Relaxed point defects in YNiIn2 (Cmcm)

Each is one defect in a periodic cell, named by the atoms that it adds and removes. Nearby atoms may have rearranged, and its site needn't be the most stable one. Unless it was free, the lattice is the bulk crystal's, which may come from another functional.

One interstitial H atom (HIn8Ni4Y4), relaxed in r2SCAN with the lattice free:
17
Lattice="-2.1805 -5.2402 -0.0247 -4.3909 10.4929 0.0495 -2.1953 5.2096 -7.1974" pbc="T T T"
In -4.369 1.45 -6.881
In -6.592 6.646 -6.834
Y -4.383 4.455 -5.469
Ni -4.393 7.35 -5.409
Ni -6.576 12.588 -5.364
Y -6.591 9.653 -5.328
In -4.388 1.378 -3.984
In -6.571 6.62 -3.958
In -2.328 3.622 -3.279
In -4.274 8.852 -3.259
H -6.579 9.408 -2.958
Ni -2.204 -2.223 -1.907
Y -2.19 0.721 -1.784
Ni -4.39 2.929 -1.786
Y -4.394 5.887 -1.792
In -2.222 3.685 -0.353
In -4.38 8.915 -0.338
